Relaxed structures from a DFT study of the reaction Si-O + H2O → Si-OH + H-O of one molecule with one Si-O bond in amorphous Y2Si2O7

They can include metastable forms, forms that only their symmetry keeps from distorting, and reference structures, such as a clean host or a free molecule. Many lattices were held, and may come from another functional. Learned potentials proposed many of the starting structures, and made any amorphous part.

A cell of the film with the gas or its products, at a minimum along the reaction's path (2 H, 71 O, 20 Si and 20 Y atoms), relaxed in r2SCAN+rVV10:
113
Lattice="11.3825 -0.0127 -0.055 -0.011 11.2241 0.1663 -0.0553 0.1671 11.233" pbc="T T T"
O 8.637 1.26 0.096
O 5.858 5.312 0.181
Si 7.473 5.561 0.304
O 2.972 2.55 0.391
O 8.035 4.025 0.381
Y 10.003 3.065 0.576
O 1.595 6.454 0.55
O 0.28 8.945 0.691
O 8.965 9.291 0.685
Si 0.243 5.545 0.781
O 0.202 0.98 1.058
O 3.04 11.202 1.168
O 0.6 4.149 1.486
Y 4.528 9.508 1.472
O 5.343 2.65 1.708
O 6.08 11.182 1.691
O 7.727 6.091 1.84
O 10.801 6.462 1.768
O 4.303 7.185 1.814
Y 8.341 11.098 2.108
Si 5.767 1.248 2.434
Y 2.296 3.074 2.509
Y 9.107 7.624 2.457
Y 7.063 4.038 2.644
Y 1.255 10.576 2.612
O 9.468 3.161 2.733
O 2.824 5.215 2.888
O 10.242 9.717 2.897
O 7.209 1.679 3.065
Si 4.116 6.211 3.057
O 7.638 9.291 3.342
O 3.165 9.562 3.254
O 5.352 5.277 3.516
O 4.885 0.735 3.698
O 2.259 1.017 3.709
Y 0.84 5.885 3.689
O 1.251 8.006 3.77
O 9.287 0.51 3.96
O 0.614 3.372 3.971
Si 10.394 3.574 4.007
O 10.159 5.209 4.187
O 3.762 2.963 4.449
O 3.785 7.194 4.421
Si 2.683 8.472 4.351
Si 10.151 10.408 4.374
Si 3.633 1.351 4.529
O 8.449 7.241 4.644
O 0.331 10.587 4.738
O 7.246 3.911 4.804
Si 7.902 8.74 4.844
Y 7.924 1.832 5.188
O 9.813 2.991 5.42
O 9.25 9.561 5.504
H 1.226 2.94 5.612
Y 5.06 4.401 5.581
O 1.401 5.534 5.691
O 6.565 8.977 5.76
Y 8.684 5.306 5.856
O 2.736 9.061 5.859
O 3.586 0.79 6.054
O 6.821 0.37 6.423
O 6.331 6.081 6.412
Y 1.462 11.194 6.413
O 1.335 2.527 6.518
O 10.886 0.69 6.814
H 2.204 2.814 6.938
Y 4.391 7.838 6.851
O 6.043 2.815 6.972
Si 6.612 10.062 7.029
Si 0.733 5.628 7.102
O 3.904 5.574 7.14
O 10.614 5.027 7.315
O 0.436 7.22 7.487
O 8.468 3.577 7.558
Y 10.506 2.633 7.675
O 5.157 9.956 7.723
O 8.316 6.518 7.818
Y 4.863 1.078 7.867
O 3.532 3.078 7.938
O 7.849 9.517 7.904
O 0.82 9.742 7.95
Si 6.727 6.227 7.982
Y 9.869 10.406 8.009
Si 7.015 3.367 8.144
Si 3.224 4.637 8.291
O 1.605 4.928 8.286
Si 1.388 8.283 8.324
O 2.941 7.932 8.466
O 8.936 1.104 8.603
O 6.46 4.777 8.748
O 5.832 7.344 8.73
Y 10.015 6.561 9.117
O 6.804 2.36 9.442
O 9.763 8.74 9.664
O 3.742 5.013 9.786
O 0.757 7.877 9.799
Si 7.909 1.101 9.87
O 10.982 2.386 9.931
O 4.307 1.254 10.043
Y 7.279 8.854 9.982
O 1.696 0.818 10.066
O 7.028 11.009 10.078
O 10.674 10.952 10.317
O 8.127 6.722 10.492
Si 0.204 1.065 10.661
O 10.659 5.265 10.701
Y 4.308 7.062 10.675
Y 4.949 3.451 10.78
Si 2.998 1.202 11.005
Si 10.245 9.532 11.004
O 5.629 8.649 11.215
Si 1.413 8.162 11.257
O 2.841 8.814 11.271

A cell of the film with the gas or its products, at a minimum along the reaction's path (2 H, 71 O, 20 Si and 20 Y atoms), relaxed in r2SCAN+rVV10:
113
Lattice="11.3825 -0.0127 -0.055 -0.011 11.2241 0.1663 -0.0553 0.1671 11.233" pbc="T T T"
O 8.559 1.21 -0.019
O 3.001 2.633 0.24
O 5.809 5.347 0.174
Si 7.426 5.588 0.244
O 7.995 4.046 0.263
O 1.527 6.532 0.272
Si 1.204 8.147 0.329
Y 10.015 3.055 0.528
O 8.654 9.36 0.458
O 10.977 8.352 0.593
Si 0.352 5.485 0.854
O 0.164 0.962 1.092
O 3.129 0.233 1.203
O 0.769 3.987 1.221
O 2.126 9.029 1.235
Y 4.428 9.61 1.521
O 5.261 2.694 1.705
O 7.833 6.119 1.749
O 4.269 7.25 1.753
O 6.028 11.194 1.796
Y 8.297 11.091 2.022
O 11.115 6.264 2.075
Y 9.317 7.625 2.301
Y 2.4 3.071 2.422
Si 5.768 1.337 2.452
Y 7.095 4.092 2.56
O 9.542 3.326 2.678
Y 1.382 10.618 2.669
O 2.788 5.277 2.828
O 10.304 9.743 2.783
O 7.278 1.789 2.908
Si 4.102 6.248 2.991
O 7.752 9.192 3.183
O 5.354 5.311 3.396
O 3.402 9.707 3.472
O 2.361 1.047 3.806
O 1.347 8.149 3.843
O 9.204 0.467 3.885
O 5.052 0.996 3.879
O 0.696 3.452 3.89
Si 10.463 3.604 3.991
Y 0.987 5.984 4.007
Si 10.158 10.421 4.264
O 10.323 5.198 4.386
O 3.782 7.163 4.403
Si 2.801 8.55 4.405
O 8.542 7.18 4.534
O 3.683 3.083 4.559
Si 3.688 1.458 4.658
O 7.308 3.987 4.725
Si 7.969 8.673 4.699
O 0.295 10.715 4.722
Y 7.877 1.848 5.109
H 1.098 2.833 5.302
O 9.875 2.862 5.332
O 9.305 9.514 5.392
Y 5.152 4.44 5.477
O 6.627 8.963 5.578
Y 8.743 5.306 5.843
O 2.862 9.064 5.935
O 1.311 6.101 6.103
O 3.645 0.863 6.175
O 1.27 2.511 6.253
O 6.912 0.302 6.364
O 6.231 6.193 6.369
Y 1.57 11.085 6.39
H 2.085 2.959 6.529
O 6.078 2.764 6.802
Y 4.351 7.73 6.886
Si 6.66 9.981 6.886
O 11.128 0.605 7.022
O 3.879 5.346 7.1
O 8.483 3.515 7.457
O 10.612 4.996 7.478
Si 0.751 5.587 7.477
O 0.731 9.387 7.635
O 5.233 9.835 7.643
Y 10.554 2.548 7.661
O 8.263 6.459 7.748
O 7.843 9.394 7.811
Y 9.899 10.251 7.819
Si 6.676 6.214 7.931
Y 5.038 0.948 8.009
Si 7.005 3.339 7.999
O 1.663 4.445 8.201
Si 3.311 4.465 8.34
O 3.939 2.978 8.423
O 8.969 0.994 8.516
O 0.55 6.899 8.506
O 6.437 4.735 8.629
O 2.991 7.832 8.56
Si 1.452 8.3 8.575
O 5.758 7.264 8.737
Y 9.804 6.459 9.216
O 6.813 2.352 9.303
O 9.733 8.681 9.472
Si 7.893 1.077 9.729
O 3.675 5.085 9.792
O 6.838 11.101 9.79
O 10.972 2.291 9.926
Y 6.972 8.938 9.861
O 1.258 8.875 10.07
O 1.712 0.729 10.175
O 4.364 1.063 10.158
O 7.939 6.822 10.421
O 10.68 10.843 10.393
Y 4.932 3.43 10.636
Si 0.192 0.979 10.703
Y 4.174 6.999 10.689
O 10.502 5.367 10.933
O 5.154 8.883 10.945
Si 9.988 9.458 10.862
Si 3.025 1.228 11.04

A cell of the film with the gas or its products, at a minimum along the reaction's path (2 H, 71 O, 20 Si and 20 Y atoms), relaxed in r2SCAN+rVV10:
113
Lattice="11.3825 -0.0127 -0.055 -0.011 11.2241 0.1663 -0.0553 0.1671 11.233" pbc="T T T"
O 8.583 1.235 0.038
O 2.944 2.52 0.317
O 8.067 3.975 0.309
O 5.923 5.256 0.287
Si 7.54 5.52 0.252
O 1.614 6.453 0.49
Y 10.028 3.042 0.551
O 0.294 8.878 0.573
O 8.989 9.286 0.638
Si 0.282 5.535 0.767
O 0.163 0.972 0.983
O 2.91 11.188 1.161
O 0.666 4.103 1.363
Y 4.444 9.548 1.407
O 5.166 2.679 1.795
O 7.872 6.067 1.774
O 10.892 6.423 1.837
O 4.272 7.244 1.81
O 5.915 11.198 1.868
Y 8.23 11.097 2.047
Y 2.348 3.112 2.448
Y 9.16 7.648 2.418
Si 5.687 1.327 2.545
Y 7.045 4.079 2.562
Y 1.217 10.697 2.592
O 9.476 3.207 2.694
O 2.787 5.277 2.874
O 10.3 9.733 2.851
O 7.205 1.761 2.955
Si 4.097 6.245 3.032
O 3.033 9.486 3.163
O 7.688 9.266 3.298
O 5.346 5.316 3.441
O 2.353 1.064 3.666
Y 0.798 5.881 3.703
O 0.626 3.41 3.845
O 9.178 0.48 3.891
O 4.972 1.006 3.984
Si 10.414 3.525 3.986
O 1.201 7.924 4.063
O 10.203 5.158 4.285
Si 10.133 10.443 4.311
O 3.798 7.191 4.425
Si 2.682 8.461 4.362
O 3.579 3.138 4.577
O 8.476 7.236 4.618
Si 3.564 1.522 4.659
O 7.226 3.967 4.742
O 0.293 10.74 4.707
Si 7.933 8.737 4.812
Y 7.835 1.869 5.128
O 9.815 2.853 5.347
H 1.791 4.295 5.48
Y 5.088 4.489 5.521
O 9.285 9.567 5.466
O 1.533 5.207 5.742
O 6.596 9.027 5.71
Y 8.689 5.287 5.846
O 2.88 9.137 5.815
O 3.427 0.966 6.19
O 6.31 6.164 6.418
Y 1.53 10.962 6.424
O 6.831 0.409 6.452
O 5.869 2.842 6.902
Y 4.46 7.835 6.857
O 11.137 0.63 6.981
Si 6.626 10.089 7.004
O 1.043 3.248 7.077
O 3.956 5.444 7.206
Si 0.806 5.071 7.255
O 0.532 6.826 7.343
O 8.325 3.448 7.356
O 10.566 4.846 7.445
H 1.819 2.919 7.564
Y 10.375 2.523 7.656
O 0.681 9.398 7.7
O 5.159 9.953 7.678
O 8.348 6.497 7.766
O 7.847 9.511 7.878
Y 9.916 10.31 7.924
Y 4.853 1.06 7.97
Si 6.906 3.341 8.045
Si 6.761 6.239 7.986
Si 1.354 7.991 8.142
O 2.932 7.872 8.331
O 3.737 3.085 8.534
Si 3.343 4.672 8.501
O 8.896 0.993 8.558
O 1.754 5.035 8.586
O 6.494 4.77 8.711
O 5.872 7.353 8.753
Y 10.076 6.497 9.051
O 6.742 2.3 9.326
O 9.763 8.707 9.607
O 0.749 7.756 9.671
Si 7.867 1.056 9.811
O 10.928 2.369 9.889
O 3.869 5.16 9.948
O 1.679 0.81 9.995
Y 7.317 8.846 9.967
O 4.336 1.045 10.147
O 6.948 10.991 10.072
O 10.689 10.918 10.239
O 8.115 6.68 10.399
Si 0.181 1.051 10.583
Y 4.897 3.402 10.739
O 10.608 5.309 10.74
Y 4.42 7.085 10.77
Si 10.257 9.508 10.935
Si 2.957 1.159 10.977
Si 1.432 8.122 11.105
O 2.857 8.794 11.116
O 5.727 8.691 11.299

A cell of the film after the reaction (2 H, 71 O, 20 Si and 20 Y atoms), relaxed in r2SCAN+rVV10:
113
Lattice="11.3825 -0.0127 -0.055 -0.011 11.2241 0.1663 -0.0553 0.1671 11.233" pbc="T T T"
O 8.591 1.242 0.054
O 5.876 5.249 0.235
O 2.929 2.512 0.349
O 8.053 3.986 0.331
Si 7.492 5.522 0.261
Y 10.018 3.052 0.57
O 1.589 6.471 0.578
O 0.279 8.909 0.641
O 8.969 9.276 0.658
Si 0.254 5.543 0.821
O 0.154 0.96 1.037
O 2.916 11.188 1.219
Y 4.481 9.55 1.405
O 0.645 4.123 1.453
O 5.217 2.649 1.761
O 7.801 6.07 1.785
O 4.267 7.223 1.808
O 5.989 11.184 1.802
O 10.846 6.419 1.885
Y 8.272 11.089 2.069
Y 9.111 7.636 2.431
Si 5.714 1.287 2.506
Y 2.329 3.063 2.491
Y 7.051 4.042 2.567
Y 1.227 10.596 2.628
O 9.479 3.262 2.723
O 2.82 5.226 2.894
O 10.259 9.719 2.872
O 7.21 1.733 2.994
Si 4.115 6.22 3.026
O 3.166 9.537 3.209
O 7.658 9.265 3.323
O 5.372 5.302 3.435
O 2.3 1.005 3.74
Y 0.856 5.89 3.716
O 1.261 7.998 3.845
O 9.201 0.481 3.93
O 4.949 0.866 3.889
O 0.631 3.386 3.944
Si 10.408 3.549 4.026
Si 2.725 8.465 4.328
Si 10.12 10.416 4.34
O 10.271 5.178 4.372
O 3.799 7.164 4.425
O 3.675 3.041 4.493
Si 3.601 1.43 4.631
O 8.434 7.214 4.632
O 0.284 10.657 4.744
O 7.233 3.95 4.756
Si 7.907 8.722 4.831
Y 7.842 1.848 5.162
O 9.785 2.866 5.368
Y 5.103 4.421 5.485
O 9.258 9.547 5.485
H 0.98 3.306 5.705
O 6.575 9.002 5.74
O 1.597 5.664 5.816
O 2.835 9.092 5.815
Y 8.677 5.281 5.875
O 3.492 0.908 6.173
H 2.55 5.531 6.158
Y 1.542 10.983 6.425
O 6.817 0.389 6.467
O 6.194 6.145 6.453
O 0.909 3.45 6.676
O 5.875 2.816 6.91
Y 4.44 7.861 6.866
O 11.15 0.675 6.98
Si 6.626 10.072 7.028
O 3.759 5.293 7.081
Si 0.705 5.146 7.169
O 8.326 3.439 7.393
O 10.477 4.9 7.444
O 0.363 6.896 7.509
Y 10.422 2.572 7.68
O 5.161 9.922 7.71
O 8.282 6.492 7.779
O 0.717 9.466 7.78
O 7.862 9.508 7.889
Y 4.843 1.045 8.004
Si 6.702 6.22 8.002
Y 9.927 10.351 7.962
Si 6.898 3.323 8.061
Si 1.307 8.024 8.221
O 2.886 7.798 8.325
Si 3.216 4.551 8.46
O 1.617 4.887 8.511
O 8.914 1.02 8.572
O 3.77 3.026 8.586
O 6.446 4.747 8.718
O 5.815 7.333 8.767
Y 10.029 6.501 9.083
O 6.735 2.289 9.347
O 9.759 8.716 9.632
Si 7.877 1.062 9.825
O 0.744 7.793 9.76
O 10.946 2.372 9.927
O 3.77 5.163 9.858
Y 7.301 8.838 9.97
O 1.672 0.782 10.052
O 6.973 10.985 10.068
O 4.33 1.011 10.191
O 10.671 10.926 10.277
O 8.087 6.682 10.419
Si 0.179 1.047 10.636
Y 4.852 3.416 10.711
Y 4.366 7.068 10.743
O 10.612 5.306 10.775
Si 2.954 1.142 11.022
Si 10.246 9.51 10.967
Si 1.419 8.142 11.19
O 2.846 8.806 11.167
O 5.698 8.66 11.272

A cell of the film after the gas was taken out (70 O, 20 Si and 20 Y atoms), relaxed in r2SCAN+rVV10:
110
Lattice="11.3825 -0.0127 -0.055 -0.011 11.2241 0.1663 -0.0553 0.1671 11.233" pbc="T T T"
O 8.59 1.263 0.044
O 5.847 5.307 0.075
Si 7.454 5.584 0.237
O 2.898 2.537 0.378
O 8.076 4.074 0.351
Y 10.008 3.08 0.58
O 1.562 6.524 0.628
O 8.93 9.351 0.643
Si 0.223 5.577 0.746
O 0.248 8.988 0.707
O 2.998 0.016 1.149
O 0.166 0.981 1.086
O 0.587 4.182 1.448
Y 4.514 9.529 1.49
O 5.284 2.647 1.685
O 10.713 6.452 1.722
O 6.053 11.183 1.742
O 7.657 6.13 1.778
O 4.289 7.191 1.777
Y 8.315 11.153 2.122
Si 5.718 1.273 2.45
Y 9.041 7.651 2.386
Y 2.276 3.045 2.528
Y 7.049 4.039 2.573
O 9.43 3.099 2.72
Y 1.237 10.586 2.683
O 2.81 5.19 2.838
O 10.237 9.762 2.878
O 7.175 1.714 3.048
Si 4.097 6.187 2.996
O 7.642 9.307 3.334
O 3.15 9.517 3.271
O 5.347 5.266 3.432
Y 0.795 5.834 3.626
O 4.883 0.789 3.768
O 1.232 7.965 3.787
O 2.259 0.954 3.884
O 0.578 3.315 3.864
O 9.217 0.492 4.017
Si 10.379 3.495 3.993
O 10.144 5.135 4.168
Si 2.681 8.4 4.34
O 3.787 7.132 4.395
Si 10.113 10.403 4.37
O 3.74 3.003 4.468
Si 3.642 1.4 4.633
O 8.438 7.225 4.584
O 7.24 3.974 4.754
Si 7.911 8.726 4.825
O 0.27 10.597 4.811
Y 7.845 1.884 5.186
O 9.811 2.914 5.42
Y 5.062 4.463 5.509
O 9.264 9.515 5.495
O 1.385 5.52 5.617
Y 8.699 5.302 5.808
O 6.596 8.979 5.762
O 2.77 8.995 5.853
O 3.603 0.896 6.189
O 6.848 0.382 6.445
O 6.263 6.176 6.397
Y 1.613 11.036 6.389
O 6.009 2.834 6.882
Y 4.441 7.816 6.859
Si 6.675 10.067 7.029
O 11.303 0.844 7.069
Si 0.782 5.468 7.055
O 3.86 5.466 7.161
O 10.616 4.997 7.273
O 8.421 3.591 7.502
O 0.607 7.015 7.616
O 5.22 9.923 7.729
Y 10.48 2.698 7.755
O 8.33 6.525 7.753
O 0.802 9.595 7.863
O 7.948 9.559 7.882
Y 4.977 1.032 8.045
Si 6.742 6.266 7.952
Y 9.998 10.48 7.996
Si 6.953 3.407 8.07
O 1.604 4.467 8.069
Si 3.239 4.555 8.363
Si 1.45 8.208 8.362
O 3.911 3.081 8.515
O 3.02 7.964 8.514
O 8.965 1.142 8.563
O 6.438 4.82 8.685
O 5.867 7.382 8.726
Y 10.026 6.604 9.07
O 6.776 2.389 9.364
O 9.786 8.786 9.634
Si 7.887 1.145 9.803
O 3.517 5.189 9.839
O 0.784 7.913 9.836
O 6.94 11.092 9.905
O 11.001 2.405 9.969
Y 7.278 8.915 9.952
O 1.699 0.752 10.135
O 4.335 1.088 10.209
O 10.665 10.986 10.301
O 8.127 6.758 10.442
O 10.701 5.3 10.62
Si 0.211 1.073 10.69
Y 4.77 3.483 10.687
Y 4.31 7.129 10.653
Si 10.233 9.571 10.992
Si 2.983 1.156 11.085
O 5.647 8.719 11.214
Si 1.405 8.216 11.303
O 2.827 8.88 11.3

A cell of the film after the reaction (2 H, 71 O, 20 Si and 20 Y atoms), relaxed in r2SCAN+rVV10:
113
Lattice="11.3825 -0.0127 -0.055 -0.011 11.2241 0.1663 -0.0553 0.1671 11.233" pbc="T T T"
O 8.538 1.16 0.047
O 3.016 2.486 0.133
O 5.798 5.297 0.138
Si 7.412 5.548 0.245
O 7.969 4.001 0.3
O 1.479 6.461 0.252
Si 1.176 8.077 0.362
Y 9.974 3.001 0.539
O 8.625 9.322 0.526
O 10.946 8.293 0.612
Si 0.291 5.436 0.814
O 3.099 0.02 1.01
O 0.28 0.968 1.074
O 0.719 3.924 1.086
O 2.091 8.896 1.321
Y 4.404 9.516 1.572
O 5.232 2.7 1.687
O 7.81 6.104 1.745
O 4.291 7.165 1.755
O 11.082 6.177 2.065
Y 8.139 11.072 2.11
Y 2.358 3.044 2.206
O 5.814 11.193 2.173
Y 9.322 7.603 2.307
Y 7.126 4.06 2.575
Y 1.402 10.633 2.643
Si 5.619 1.445 2.668
O 9.503 3.263 2.696
O 2.775 5.211 2.762
O 10.34 9.734 2.792
O 7.202 1.784 3.009
Si 4.09 6.165 2.988
O 7.773 9.141 3.213
O 2.531 1.178 3.441
O 5.329 5.212 3.424
O 3.336 9.671 3.528
O 0.686 3.423 3.757
O 9.195 0.436 3.883
O 1.291 8.059 3.896
Si 10.478 3.535 3.981
Y 0.978 5.901 3.978
O 4.91 1.65 4.133
Si 10.204 10.422 4.264
O 10.331 5.123 4.394
O 3.752 7.093 4.381
Si 2.75 8.469 4.421
O 8.616 7.153 4.561
Si 8.03 8.639 4.729
O 0.341 10.743 4.744
Si 3.297 1.606 4.846
O 7.384 3.986 4.752
O 3.359 3.346 4.881
H 1.049 2.176 5.054
Y 7.9 1.829 5.156
O 9.965 2.766 5.344
H 2.567 3.644 5.365
O 9.351 9.508 5.405
Y 5.267 4.378 5.506
O 6.673 8.889 5.591
O 1.698 1.831 5.702
Y 8.801 5.279 5.868
O 2.831 8.924 5.971
O 3.698 0.662 6.147
O 1.318 5.96 6.086
O 6.945 0.223 6.36
O 6.241 6.139 6.387
Y 1.601 10.88 6.526
O 6.147 2.693 6.809
Y 4.353 7.641 6.896
Si 6.684 9.904 6.894
O 3.888 5.278 7.093
O 11.216 0.563 7.172
O 8.514 3.448 7.463
O 10.61 4.934 7.492
Si 0.77 5.461 7.472
O 5.259 9.746 7.647
Y 10.555 2.487 7.726
O 0.64 9.199 7.675
O 8.272 6.423 7.757
O 7.861 9.332 7.832
Y 5.041 0.881 7.913
Y 9.901 10.213 7.858
Si 7.044 3.27 8.028
Si 6.691 6.158 7.953
O 1.659 4.238 8.099
Si 3.311 4.351 8.301
O 4.025 2.911 8.399
O 8.972 0.951 8.557
O 6.466 4.671 8.632
O 0.63 6.733 8.559
O 3.008 7.795 8.588
Si 1.449 8.18 8.622
O 5.752 7.192 8.751
Y 9.816 6.457 9.212
O 6.843 2.299 9.338
O 9.702 8.67 9.522
Si 7.902 1.021 9.78
O 3.624 5 9.763
Y 6.965 8.876 9.881
O 6.879 11.025 9.868
O 1.683 0.681 10.041
O 4.378 0.936 10.042
O 10.942 2.256 9.95
O 1.251 8.802 10.101
O 7.932 6.762 10.407
O 10.666 10.813 10.466
Y 4.942 3.356 10.609
Si 0.213 0.949 10.69
Y 4.169 6.928 10.675
Si 3.034 1.083 10.906
O 10.415 5.337 10.921
Si 9.954 9.438 10.922
O 5.157 8.814 10.982

A cell of the film after the gas was taken out (70 O, 20 Si and 20 Y atoms), relaxed in r2SCAN+rVV10:
110
Lattice="11.3825 -0.0127 -0.055 -0.011 11.2241 0.1663 -0.0553 0.1671 11.233" pbc="T T T"
O 5.797 5.301 0.113
O 2.985 2.605 0.248
Si 7.414 5.545 0.231
O 7.999 4.008 0.275
O 1.519 6.5 0.291
Si 1.203 8.114 0.313
O 8.648 9.318 0.43
Y 10.015 3.021 0.572
O 10.974 8.313 0.57
Si 0.338 5.449 0.85
O 0.133 0.899 1.125
O 0.758 3.947 1.196
O 2.115 9.029 1.199
O 3.116 0.24 1.277
Y 4.414 9.569 1.48
O 5.278 2.633 1.683
O 7.79 6.076 1.741
O 4.256 7.19 1.715
O 6.021 11.135 1.775
Y 8.281 11.042 2.015
O 11.082 6.209 2.076
Y 9.291 7.572 2.275
Si 5.739 1.268 2.446
Y 2.363 3.016 2.452
Y 7.098 4.017 2.55
O 9.535 3.237 2.733
Y 1.373 10.548 2.7
O 2.787 5.216 2.809
O 10.296 9.668 2.773
O 7.248 1.709 2.931
Si 4.107 6.179 2.951
O 7.729 9.147 3.179
O 5.357 5.238 3.356
O 3.424 9.627 3.442
O 4.986 0.897 3.845
O 0.71 3.451 3.848
O 1.376 8.072 3.807
O 9.208 0.401 3.871
O 2.296 0.918 3.939
Si 10.498 3.521 4.032
Y 0.971 5.891 4.002
Si 10.135 10.338 4.253
O 10.315 5.116 4.426
O 3.82 7.086 4.377
Si 2.833 8.458 4.363
O 3.689 3.007 4.504
O 8.521 7.12 4.503
Si 3.666 1.395 4.678
O 7.311 3.928 4.718
Si 7.953 8.612 4.69
O 0.256 10.596 4.769
Y 7.911 1.805 5.098
O 9.939 2.755 5.378
Y 5.131 4.371 5.444
O 9.282 9.446 5.382
O 6.633 8.889 5.608
Y 8.715 5.273 5.832
O 2.9 8.978 5.897
O 1.287 6.106 6.096
O 3.632 0.837 6.214
O 6.911 0.268 6.326
Y 1.652 10.919 6.345
O 6.24 6.106 6.364
O 6.054 2.719 6.798
Y 4.391 7.662 6.857
Si 6.705 9.951 6.886
O 3.867 5.262 7.069
O 0.002 0.704 7.176
O 8.461 3.476 7.441
Si 0.748 5.509 7.443
O 10.595 4.955 7.476
O 0.724 9.276 7.604
Y 10.528 2.549 7.741
O 8.261 6.424 7.75
O 5.291 9.78 7.671
O 7.925 9.423 7.801
Y 10.001 10.286 7.826
Si 6.681 6.15 7.929
Y 5.039 0.895 8.045
Si 6.984 3.295 7.987
O 1.626 4.26 8.046
Si 3.276 4.356 8.284
O 8.999 0.976 8.504
O 3.969 2.907 8.463
O 0.611 6.778 8.538
O 3.019 7.798 8.521
O 6.433 4.685 8.639
Si 1.468 8.208 8.556
O 5.762 7.211 8.715
Y 9.815 6.437 9.207
O 6.82 2.306 9.293
O 9.766 8.661 9.435
Si 7.904 1.046 9.72
O 3.58 5.038 9.734
Y 6.964 8.903 9.82
O 6.852 11.07 9.764
O 10.968 2.258 9.973
O 1.272 8.807 10.042
O 1.706 0.675 10.234
O 4.351 0.991 10.203
O 7.945 6.786 10.418
O 10.679 10.809 10.375
Y 4.889 3.4 10.624
Y 4.164 6.941 10.638
Si 0.185 0.937 10.736
Si 9.985 9.42 10.842
O 10.49 5.336 10.924
O 5.147 8.832 10.909
Si 3.015 1.193 11.085
O 8.51 1.333 11.205

A cell of the film with the gas or its products, at a minimum along the reaction's path (2 H, 71 O, 20 Si and 20 Y atoms), relaxed in r2SCAN+rVV10:
113
Lattice="11.143 0.1058 -0.0613 0.1051 11.2073 -0.0547 -0.059 -0.0543 11.3881" pbc="T T T"
O 6.735 6.423 -0.013
O 10.991 0.267 0.057
Si 10.169 7.141 0.099
O 3.423 1.528 0.197
Y 4.803 4.783 0.171
O 10.207 5.612 0.623
O 7.658 1.147 0.743
Y 2.347 8.122 0.909
O 8.104 3.796 1.03
O 2.11 5.846 1.081
O 1.083 2.239 1.184
O 6.021 8.721 1.156
O 5.648 2.926 1.341
O 9.879 8.268 1.273
Y 9.376 10.945 1.317
Si 6.392 7.129 1.395
Si 2.703 2.054 1.496
Si 7.206 2.506 1.493
Y 10.299 3.673 1.802
O 3.164 3.627 1.878
O 5.18 6.256 1.997
H 7.519 4.617 2.07
O 3.683 9.499 2.122
Si 2.27 4.945 2.421
O 7.75 7.186 2.379
Si 5.27 9.507 2.416
O 9.676 1.663 2.564
Si 9.03 8.158 2.664
O 2.989 1.122 2.782
O 0.83 4.422 2.933
O 1.297 8.244 2.935
O 8.512 9.645 2.945
O 5.915 10.899 2.904
O 7.198 4.926 3
H 7.609 5.826 3.089
O 0.243 10.898 3.073
O 7.275 2.541 3.208
Y 5.048 1.733 3.403
O 3.012 5.649 3.626
O 5.581 8.52 3.707
Y 2.237 10.31 3.732
Si 10.453 0.976 3.809
O 10.025 7.524 3.763
O 9.442 4.242 3.878
Y 5.015 5.411 4.224
Si 0.421 7.837 4.235
Si 7.934 3.756 4.333
O 0.317 2.004 4.555
O 4.337 3.247 4.715
Y 7.528 10.493 4.778
O 9.492 0.302 4.935
Y 0.211 4.509 5.036
O 0.956 6.601 5.172
O 6.976 4.726 5.28
Si 5 8.509 5.258
O 3.403 8.823 5.278
O 0.597 9.084 5.315
O 2.397 0.495 5.435
O 6.063 1.191 5.381
O 8.302 2.629 5.524
O 5.313 7.017 5.743
Si 1.386 1.661 5.809
O 8.793 9.028 5.847
O 2.017 3.208 5.969
O 5.795 9.698 6.001
Si 3.714 3.353 6.231
Si 7.127 1.947 6.372
O 4.203 4.826 6.638
Y 2.012 7.886 6.698
Y 10.488 10.564 6.72
O 10.389 4.066 6.868
O 9.889 6.652 6.874
O 0.409 1.248 7.02
Si 8.927 8.009 7.097
O 7.528 0.661 7.284
O 3.942 2.166 7.3
Y 6.273 5.58 7.279
O 6.493 3.105 7.385
Y 5.269 11.19 7.552
O 7.516 7.53 7.683
Si 9.802 5.281 7.769
O 9.792 8.89 8.141
O 1.241 9.599 8.075
O 8.282 5.054 8.247
O 2.435 6.452 8.432
Y 10.372 2.411 8.524
O 3.588 8.666 8.498
O 3.375 11.166 8.728
O 9.863 0.308 8.792
O 5.285 6.773 8.898
Si 6.581 2.882 9.02
Si 3.758 7.142 9.148
Si 2.555 9.847 9.057
O 6.387 10.066 9.06
O 10.662 5.046 9.16
O 5.695 1.579 9.379
O 8.149 2.596 9.381
Y 3.318 2.052 9.536
Y 7.751 0.323 9.734
Y 7.084 8.176 9.747
O 1.085 1.827 9.815
O 6.163 4.21 9.824
Y 10.818 9.736 9.88
O 3.141 4.129 10.242
Y 1.483 5.463 10.249
O 8.984 7.089 10.34
Y 8.479 4.802 10.471
O 2.029 9.58 10.553
O 3.466 6.987 10.735
O 8.742 9.889 10.797
O 10.215 2.805 11.002
O 0.399 7.493 10.952
Si 0.279 1.616 11.209
